Relaxed structures: Fm-3m TiC(100) on I213 Hg3S2Cl2(100)

9 cells of TiC(100) on 1 of Hg3S2Cl2(100), with [01-1] along [001]; the film is strained by −2.2% and −2.2% in the plane and +1.2% along its normal. The learned potential PET-MAD placed the film on the substrate, for up to three pairs of terminations. DFT then relaxed up to 6 Å on each side of the interface, with the rest of the substrate held and the rest of the film rigid, and the same atoms of each slab alone.

The interface (54 C, 20 Cl, 30 Hg, 20 S and 54 Ti atoms), relaxed in r2SCAN+rVV10:
178
Lattice="8.9731 0 0 0 8.9731 0 0 0 48" pbc="T T F"
S 4.634 4.394 7.033
S 8.828 4.58 7.036
S 4.592 0.156 7.089
Hg 2.245 4.48 7.066
S 8.874 8.822 7.074
Hg 2.245 0 7.195
Hg 8.64 2.159 7.224
Hg 4.815 6.817 7.226
Cl 2.144 2.444 9.252
Cl 2.34 6.532 9.256
Cl 6.85 2.377 9.521
Hg 4.575 3.957 9.46
Hg 8.89 5.017 9.461
Cl 6.606 6.593 9.528
Hg 6.73 8.972 11.192
S 4.328 0.159 11.523
S 0.159 8.814 11.523
Hg 0.484 2.243 11.682
Hg 4.003 6.73 11.682
S 4.328 4.328 11.841
S 0.159 4.645 11.841
Hg 6.73 4.487 12.165
Cl 6.836 2.138 13.819
Cl 6.624 6.836 13.819
Hg 4.487 0.484 13.925
Hg 0 8.489 13.925
Cl 2.138 2.138 14.031
Cl 2.349 6.836 14.031
Hg 2.243 4.487 15.685
S 4.645 4.328 16.009
S 8.814 4.645 16.009
Hg 8.489 2.243 16.168
Hg 4.97 6.73 16.168
S 4.645 0.159 16.327
S 8.814 8.814 16.327
Hg 2.243 0 16.652
Cl 2.138 2.349 18.306
Cl 2.349 6.624 18.306
Hg 4.487 4.003 18.412
Hg 0 4.97 18.412
Cl 6.836 2.349 18.517
Cl 6.624 6.624 18.517
Hg 6.73 0 20.171
S 4.328 0.159 20.496
S 0.159 8.814 20.496
Hg 0.484 2.243 20.655
Hg 4.003 6.73 20.655
S 4.328 4.328 20.814
S 0.159 4.645 20.814
Hg 6.73 4.487 21.139
Hg 4.486 0.486 22.84
Cl 6.614 6.779 22.819
Cl 6.91 2.197 22.881
Hg 8.966 8.493 22.878
Cl 2.319 6.65 23.111
Cl 2.032 2.276 23.154
Hg 4.854 6.67 25.136
S 4.647 0.117 25.158
Hg 2.155 4.492 25.198
Hg 8.497 2.212 25.285
S 4.552 4.281 25.332
S 8.826 8.779 25.264
S 8.73 4.626 25.445
Hg 2.252 8.913 25.453
Cl 6.605 1.716 27.401
Cl 2.507 1.868 27.433
Cl 6.426 7.316 27.414
Cl 2.695 6.981 27.463
Hg 4.687 3.643 27.709
Hg 8.242 5.349 27.743
Ti 6.297 1.477 29.934
C 4.757 3.003 29.879
C 7.785 5.947 29.89
Ti 6.243 7.477 29.927
Ti 3.228 1.477 29.96
C 4.76 5.967 30.035
Ti 3.251 7.452 29.962
C 1.757 8.958 30.037
C 4.753 8.959 29.957
C 7.777 8.964 30.02
Ti 0.281 1.484 30.124
C 1.756 3.002 30.098
C 7.777 2.983 30.065
Ti 3.245 4.496 30.149
Ti 6.269 4.478 30.128
C 1.764 5.943 30.101
Ti 0.296 7.474 30.11
Ti 0.307 4.448 30.185
C 0.279 1.479 32.216
C 3.283 1.483 32.174
C 6.249 1.484 32.172
Ti 1.789 2.962 32.244
Ti 4.765 2.964 32.23
Ti 7.746 2.965 32.231
C 0.272 4.479 32.248
C 3.281 4.469 32.219
C 6.263 4.475 32.19
Ti 1.782 5.984 32.245
Ti 4.772 5.99 32.201
C 0.273 7.46 32.199
C 3.276 7.471 32.195
C 6.267 7.462 32.173
Ti 1.791 8.959 32.209
Ti 4.766 8.966 32.152
Ti 7.74 8.953 32.194
Ti 7.755 5.978 32.263
Ti 0.278 1.475 34.391
Ti 3.275 1.476 34.392
Ti 6.26 1.476 34.383
C 1.777 2.976 34.398
C 4.769 2.978 34.37
C 7.754 2.974 34.395
Ti 0.282 4.471 34.4
Ti 3.275 4.475 34.398
Ti 6.257 4.473 34.404
C 1.779 5.97 34.398
C 4.769 5.971 34.389
C 7.754 5.97 34.376
Ti 0.28 7.472 34.402
Ti 3.277 7.47 34.381
Ti 6.257 7.471 34.384
C 1.777 8.96 34.384
C 4.769 8.959 34.38
C 7.754 8.96 34.385
C 0.281 1.481 36.581
C 3.272 1.481 36.581
C 6.263 1.481 36.581
Ti 1.775 2.979 36.569
Ti 4.766 2.979 36.569
Ti 7.757 2.979 36.569
C 0.281 4.472 36.581
C 3.272 4.472 36.581
C 6.263 4.472 36.581
Ti 1.775 5.97 36.569
Ti 4.766 5.97 36.569
Ti 7.757 5.97 36.569
C 0.281 7.463 36.581
C 3.272 7.463 36.581
C 6.263 7.463 36.581
Ti 1.775 8.961 36.569
Ti 4.766 8.961 36.569
Ti 7.757 8.961 36.569
Ti 0.281 1.484 38.734
Ti 3.272 1.484 38.734
Ti 6.263 1.484 38.734
Ti 0.281 4.475 38.734
Ti 3.272 4.475 38.734
Ti 6.263 4.475 38.734
Ti 0.281 7.466 38.734
Ti 3.272 7.466 38.734
Ti 6.263 7.466 38.734
C 1.775 2.977 38.755
C 4.766 2.977 38.755
C 7.757 2.977 38.755
C 1.775 5.968 38.755
C 4.766 5.968 38.755
C 7.757 5.968 38.755
C 1.775 8.959 38.755
C 4.766 8.959 38.755
C 7.757 8.959 38.755
Ti 1.775 2.978 40.849
Ti 4.766 2.978 40.849
Ti 7.758 2.978 40.849
Ti 1.775 5.969 40.849
Ti 4.766 5.969 40.849
Ti 7.758 5.969 40.849
Ti 1.775 8.96 40.849
Ti 4.766 8.96 40.849
Ti 7.758 8.96 40.849
C 0.281 1.482 40.96
C 3.272 1.482 40.96
C 6.263 1.482 40.96
C 0.281 4.473 40.96
C 3.272 4.473 40.96
C 6.263 4.473 40.96
C 0.281 7.464 40.96
C 3.272 7.464 40.96
C 6.263 7.464 40.96

The slab of I213 Hg3S2Cl2(100) alone (20 Cl, 30 Hg and 20 S atoms), relaxed in r2SCAN+rVV10:
70
Lattice="8.9731 0 0 0 8.9731 0 0 0 34.56" pbc="T T F"
S 4.634 4.394 6.902
Hg 2.245 4.48 6.935
S 8.828 4.58 6.906
S 8.874 8.822 6.944
S 4.592 0.156 6.959
Hg 2.245 0 7.065
Hg 8.64 2.159 7.094
Hg 4.815 6.817 7.096
Cl 2.144 2.444 9.121
Cl 2.34 6.532 9.125
Hg 4.575 3.957 9.33
Hg 8.89 5.017 9.331
Cl 6.85 2.377 9.391
Cl 6.606 6.593 9.398
Hg 6.73 8.972 11.062
S 4.328 0.159 11.393
S 0.159 8.814 11.393
Hg 0.484 2.243 11.551
Hg 4.003 6.73 11.551
S 4.328 4.328 11.71
S 0.159 4.645 11.71
Hg 6.73 4.487 12.035
Cl 6.836 2.138 13.689
Cl 6.624 6.836 13.689
Hg 4.487 0.484 13.795
Hg 0 8.489 13.795
Cl 2.138 2.138 13.9
Cl 2.349 6.836 13.9
Hg 2.243 4.487 15.554
S 4.645 4.328 15.879
S 8.814 4.645 15.879
Hg 8.489 2.243 16.038
Hg 4.97 6.73 16.038
S 4.645 0.159 16.197
S 8.814 8.814 16.197
Hg 2.243 0 16.522
Cl 2.138 2.349 18.175
Cl 2.349 6.624 18.175
Hg 4.487 4.003 18.281
Hg 0 4.97 18.281
Cl 6.836 2.349 18.387
Cl 6.624 6.624 18.387
Hg 6.73 0 20.041
S 4.328 0.159 20.366
S 0.159 8.814 20.366
Hg 0.484 2.243 20.524
Hg 4.003 6.73 20.524
S 4.328 4.328 20.683
S 0.159 4.645 20.683
Hg 6.73 4.487 21.008
Cl 6.673 6.892 22.63
Cl 6.83 2.098 22.662
Hg 4.506 0.485 22.762
Hg 0.039 8.529 22.787
Cl 2.116 2.018 22.877
Cl 2.339 6.918 22.86
S 4.504 4.389 24.345
Hg 2.1 4.44 24.502
S 8.702 4.6 24.676
Hg 4.883 6.692 24.866
Hg 8.494 2.282 25.14
S 4.691 0.091 25.166
S 8.861 8.871 25.216
Hg 2.289 0.145 25.567
Hg 5.177 3.202 26.309
Hg 8.646 6.099 26.847
Cl 2.567 2.509 26.933
Cl 1.982 6.607 27.252
Cl 6.333 6.206 27.417
Cl 6.809 2.191 27.657

The strained slab of Fm-3m TiC(100) alone (54 C and 54 Ti atoms), relaxed in r2SCAN+rVV10:
108
Lattice="8.9731 0 0 0 8.9731 0 0 0 24" pbc="T T F"
C 1.762 2.97 6.516
C 4.753 2.97 6.516
C 7.744 2.97 6.516
C 1.762 5.962 6.516
C 4.753 5.962 6.516
C 7.744 5.962 6.516
C 1.762 8.953 6.516
C 4.753 8.953 6.516
C 7.744 8.953 6.516
Ti 0.266 1.475 6.615
Ti 3.257 1.475 6.615
Ti 6.248 1.475 6.615
Ti 0.266 4.466 6.615
Ti 3.257 4.466 6.615
Ti 6.248 4.466 6.615
Ti 0.266 7.457 6.615
Ti 3.257 7.457 6.615
Ti 6.248 7.457 6.615
C 0.266 1.475 8.719
C 3.257 1.475 8.719
C 6.248 1.475 8.719
Ti 1.762 2.971 8.744
Ti 4.753 2.971 8.744
Ti 7.744 2.971 8.744
C 0.266 4.466 8.719
C 3.257 4.466 8.719
C 6.248 4.466 8.719
Ti 1.762 5.962 8.744
Ti 4.753 5.962 8.744
Ti 7.744 5.962 8.744
C 0.266 7.457 8.719
C 3.257 7.457 8.719
C 6.248 7.457 8.719
Ti 1.762 8.953 8.744
Ti 4.753 8.953 8.744
Ti 7.744 8.953 8.744
Ti 0.266 1.475 10.913
Ti 3.257 1.475 10.913
Ti 6.248 1.475 10.913
C 1.762 2.971 10.902
C 4.753 2.971 10.902
C 7.744 2.971 10.902
Ti 0.266 4.466 10.913
Ti 3.257 4.466 10.913
Ti 6.248 4.466 10.913
C 1.762 5.962 10.902
C 4.753 5.962 10.902
C 7.744 5.962 10.902
Ti 0.266 7.457 10.913
Ti 3.257 7.457 10.913
Ti 6.248 7.457 10.913
C 1.762 8.953 10.902
C 4.753 8.953 10.902
C 7.744 8.953 10.902
C 0.268 1.474 13.098
C 3.258 1.474 13.098
C 6.25 1.474 13.098
Ti 1.761 2.972 13.086
Ti 4.752 2.972 13.086
Ti 7.743 2.972 13.086
C 0.268 4.465 13.098
C 3.258 4.465 13.098
C 6.25 4.465 13.098
Ti 1.761 5.963 13.086
Ti 4.752 5.963 13.086
Ti 7.743 5.963 13.086
C 0.268 7.456 13.098
C 3.258 7.456 13.098
C 6.25 7.456 13.098
Ti 1.761 8.954 13.086
Ti 4.752 8.954 13.086
Ti 7.743 8.954 13.086
Ti 0.268 1.476 15.251
Ti 3.259 1.476 15.251
Ti 6.25 1.476 15.251
C 1.761 2.969 15.273
C 4.752 2.969 15.273
C 7.743 2.969 15.273
Ti 0.268 4.468 15.251
Ti 3.259 4.468 15.251
Ti 6.25 4.468 15.251
C 1.761 5.96 15.273
C 4.752 5.96 15.273
C 7.743 5.96 15.273
Ti 0.268 7.459 15.251
Ti 3.259 7.459 15.251
Ti 6.25 7.459 15.251
C 1.761 8.951 15.273
C 4.752 8.951 15.273
C 7.743 8.951 15.273
Ti 1.762 2.971 17.367
Ti 4.753 2.971 17.367
Ti 7.744 2.971 17.367
Ti 1.762 5.962 17.367
Ti 4.753 5.962 17.367
Ti 7.744 5.962 17.367
Ti 1.762 8.953 17.367
Ti 4.753 8.953 17.367
Ti 7.744 8.953 17.367
C 0.267 1.475 17.477
C 3.258 1.475 17.477
C 6.249 1.475 17.477
C 0.267 4.466 17.477
C 3.258 4.466 17.477
C 6.249 4.466 17.477
C 0.267 7.457 17.477
C 3.258 7.457 17.477
C 6.249 7.457 17.477

The interface (54 C, 20 Cl, 30 Hg, 20 S and 54 Ti atoms), relaxed in r2SCAN+rVV10:
178
Lattice="8.9731 0 0 0 8.9731 0 0 0 48" pbc="T T F"
Cl 2.184 2.167 6.724
Cl 2.663 6.208 6.94
Cl 7.026 6.639 7.094
Cl 6.431 2.483 7.404
Hg 0.351 6.099 7.524
Hg 3.851 3.179 8.033
Hg 6.71 0.138 8.811
S 4.303 0.095 9.206
Hg 0.505 2.275 9.225
S 0.14 8.861 9.166
Hg 4.116 6.69 9.477
S 0.291 4.597 9.685
Hg 6.897 4.441 9.862
S 4.5 4.388 9.995
Cl 6.867 2.016 11.488
Cl 6.644 6.919 11.514
Hg 4.47 0.482 11.613
Hg 8.966 8.519 11.594
Cl 2.138 2.138 11.712
Cl 2.349 6.836 11.712
Hg 2.243 4.487 13.366
S 4.645 4.328 13.691
S 8.814 4.645 13.691
Hg 8.489 2.243 13.85
Hg 4.97 6.73 13.85
S 4.645 0.159 14.008
S 8.814 8.814 14.008
Hg 2.243 0 14.333
Cl 2.138 2.349 15.987
Cl 2.349 6.624 15.987
Hg 4.487 4.003 16.093
Hg 0 4.97 16.093
Cl 6.836 2.349 16.198
Cl 6.624 6.624 16.198
Hg 6.73 0 17.852
S 4.328 0.159 18.177
S 0.159 8.814 18.177
Hg 0.484 2.243 18.336
Hg 4.003 6.73 18.336
S 4.328 4.328 18.495
S 0.159 4.645 18.495
Hg 6.73 4.487 18.82
Cl 6.836 2.138 20.474
Cl 6.624 6.836 20.474
Hg 4.487 0.484 20.579
Hg 0 8.489 20.579
Cl 2.138 2.138 20.685
Cl 2.349 6.836 20.685
Hg 2.243 4.487 22.339
S 4.645 4.328 22.664
S 8.814 4.645 22.664
Hg 8.489 2.243 22.823
Hg 4.97 6.73 22.823
S 4.645 0.148 22.977
S 8.805 8.82 22.975
Hg 2.239 8.96 23.316
Cl 2.075 2.31 24.942
Cl 2.399 6.623 24.936
Hg 4.447 3.934 25.017
Hg 0.053 5.003 25.034
Cl 6.88 2.313 25.386
Cl 6.586 6.568 25.365
Hg 0.449 2.179 27.28
Hg 4.043 6.648 27.301
S 4.303 4.213 27.397
S 0.193 4.622 27.407
Hg 6.726 8.902 27.366
S 4.311 0.015 27.544
S 0.168 8.809 27.531
Hg 6.736 4.394 27.722
C 2.215 1.364 30.307
C 2.221 7.329 30.3
Ti 0.705 8.832 30.301
Ti 3.731 8.838 30.304
C 5.223 1.373 30.381
C 8.184 1.37 30.385
Ti 3.713 2.86 30.439
C 2.218 4.345 30.379
C 8.191 4.34 30.383
C 5.215 4.351 30.391
Ti 0.722 5.833 30.427
C 5.223 7.322 30.379
C 8.186 7.322 30.369
Ti 6.704 2.846 30.509
Ti 0.72 2.853 30.473
Ti 3.715 5.838 30.471
Ti 6.703 5.846 30.507
Ti 6.704 8.833 30.478
Ti 2.219 1.339 32.549
C 0.723 5.845 32.549
Ti 2.216 7.351 32.548
C 0.728 8.83 32.534
C 3.707 8.833 32.534
Ti 5.195 1.347 32.575
Ti 8.21 1.345 32.581
C 0.723 2.846 32.559
C 3.711 2.846 32.553
C 6.703 2.852 32.582
Ti 2.217 4.346 32.578
Ti 5.205 4.344 32.608
Ti 8.203 4.347 32.607
C 3.711 5.846 32.559
C 6.706 5.84 32.58
Ti 5.198 7.346 32.58
Ti 8.213 7.343 32.572
C 6.704 8.831 32.563
C 2.217 1.353 34.734
C 5.207 1.352 34.743
C 8.201 1.352 34.743
Ti 3.708 2.846 34.748
C 2.217 4.345 34.742
C 5.206 4.345 34.745
C 8.202 4.345 34.745
Ti 0.726 5.844 34.748
C 2.217 7.337 34.733
C 5.207 7.337 34.742
C 8.201 7.337 34.742
Ti 0.724 8.831 34.741
Ti 3.71 8.832 34.742
Ti 0.726 2.846 34.752
Ti 6.704 2.844 34.754
Ti 3.708 5.844 34.751
Ti 6.704 5.846 34.755
Ti 6.704 8.831 34.753
Ti 2.216 1.355 36.924
Ti 5.207 1.355 36.924
Ti 8.199 1.355 36.924
C 0.723 2.848 36.937
C 3.714 2.848 36.937
C 6.705 2.848 36.937
Ti 2.216 4.346 36.924
Ti 5.207 4.346 36.924
Ti 8.199 4.346 36.924
C 0.723 5.839 36.937
C 3.714 5.839 36.937
C 6.705 5.839 36.937
Ti 2.216 7.337 36.924
Ti 5.207 7.337 36.924
Ti 8.199 7.337 36.924
C 0.723 8.83 36.937
C 3.714 8.83 36.937
C 6.705 8.83 36.937
C 2.216 1.352 39.111
C 5.207 1.352 39.111
C 8.198 1.352 39.111
Ti 0.723 2.85 39.09
Ti 3.714 2.85 39.09
Ti 6.705 2.85 39.09
C 2.216 4.343 39.111
C 5.207 4.343 39.111
C 8.198 4.343 39.111
Ti 0.723 5.841 39.09
Ti 3.714 5.841 39.09
Ti 6.705 5.841 39.09
C 2.216 7.334 39.111
C 5.207 7.334 39.111
C 8.198 7.334 39.111
Ti 0.723 8.832 39.09
Ti 3.714 8.832 39.09
Ti 6.705 8.832 39.09
Ti 2.217 1.354 41.205
Ti 5.208 1.354 41.205
Ti 8.199 1.354 41.205
Ti 2.217 4.345 41.205
Ti 5.208 4.345 41.205
Ti 8.199 4.345 41.205
Ti 2.217 7.336 41.205
Ti 5.208 7.336 41.205
Ti 8.199 7.336 41.205
C 0.722 2.849 41.316
C 3.713 2.849 41.316
C 6.704 2.849 41.316
C 0.722 5.84 41.316
C 3.713 5.84 41.316
C 6.704 5.84 41.316
C 0.722 8.831 41.316
C 3.713 8.831 41.316
C 6.704 8.831 41.316

The slab of I213 Hg3S2Cl2(100) alone (20 Cl, 30 Hg and 20 S atoms), relaxed in r2SCAN+rVV10:
70
Lattice="8.9731 0 0 0 8.9731 0 0 0 34.56" pbc="T T F"
Cl 2.184 2.167 6.905
Cl 2.663 6.208 7.121
Cl 7.026 6.639 7.275
Cl 6.431 2.483 7.585
Hg 0.351 6.099 7.705
Hg 3.851 3.179 8.214
Hg 6.71 0.138 8.992
S 0.14 8.861 9.347
S 4.303 0.095 9.386
Hg 0.505 2.275 9.406
Hg 4.116 6.69 9.658
S 0.291 4.597 9.866
Hg 6.897 4.441 10.043
S 4.5 4.388 10.176
Cl 6.867 2.016 11.669
Cl 6.644 6.919 11.695
Hg 4.47 0.482 11.794
Hg 8.966 8.519 11.775
Cl 2.138 2.138 11.893
Cl 2.349 6.836 11.893
Hg 2.243 4.487 13.547
S 4.645 4.328 13.872
S 8.814 4.645 13.872
Hg 8.489 2.243 14.03
Hg 4.97 6.73 14.03
S 4.645 0.159 14.189
S 8.814 8.814 14.189
Hg 2.243 0 14.514
Cl 2.138 2.349 16.168
Cl 2.349 6.624 16.168
Hg 4.487 4.003 16.274
Hg 0 4.97 16.274
Cl 6.836 2.349 16.379
Cl 6.624 6.624 16.379
Hg 6.73 0 18.033
S 4.328 0.159 18.358
S 0.159 8.814 18.358
Hg 0.484 2.243 18.517
Hg 4.003 6.73 18.517
S 4.328 4.328 18.676
S 0.159 4.645 18.676
Hg 6.73 4.487 19.001
Cl 6.836 2.138 20.654
Cl 6.624 6.836 20.654
Hg 4.487 0.484 20.76
Hg 0 8.489 20.76
Cl 2.138 2.138 20.866
Cl 2.349 6.836 20.866
Hg 2.243 4.487 22.52
S 4.645 4.328 22.845
S 8.814 4.645 22.845
Hg 8.489 2.243 23.004
Hg 4.97 6.73 23.004
S 4.637 0.148 23.164
S 8.817 8.825 23.164
Hg 2.24 8.968 23.494
Cl 2.122 2.382 25.154
Hg 4.406 3.961 25.229
Hg 0.085 5.018 25.228
Cl 2.364 6.594 25.157
Cl 6.818 2.44 25.423
Cl 6.635 6.526 25.425
Hg 0.336 2.146 27.454
Hg 4.155 6.818 27.47
Hg 6.729 8.971 27.495
S 4.382 0.157 27.602
Hg 6.731 4.479 27.628
S 0.104 8.808 27.596
S 4.341 4.398 27.655
S 0.147 4.566 27.651
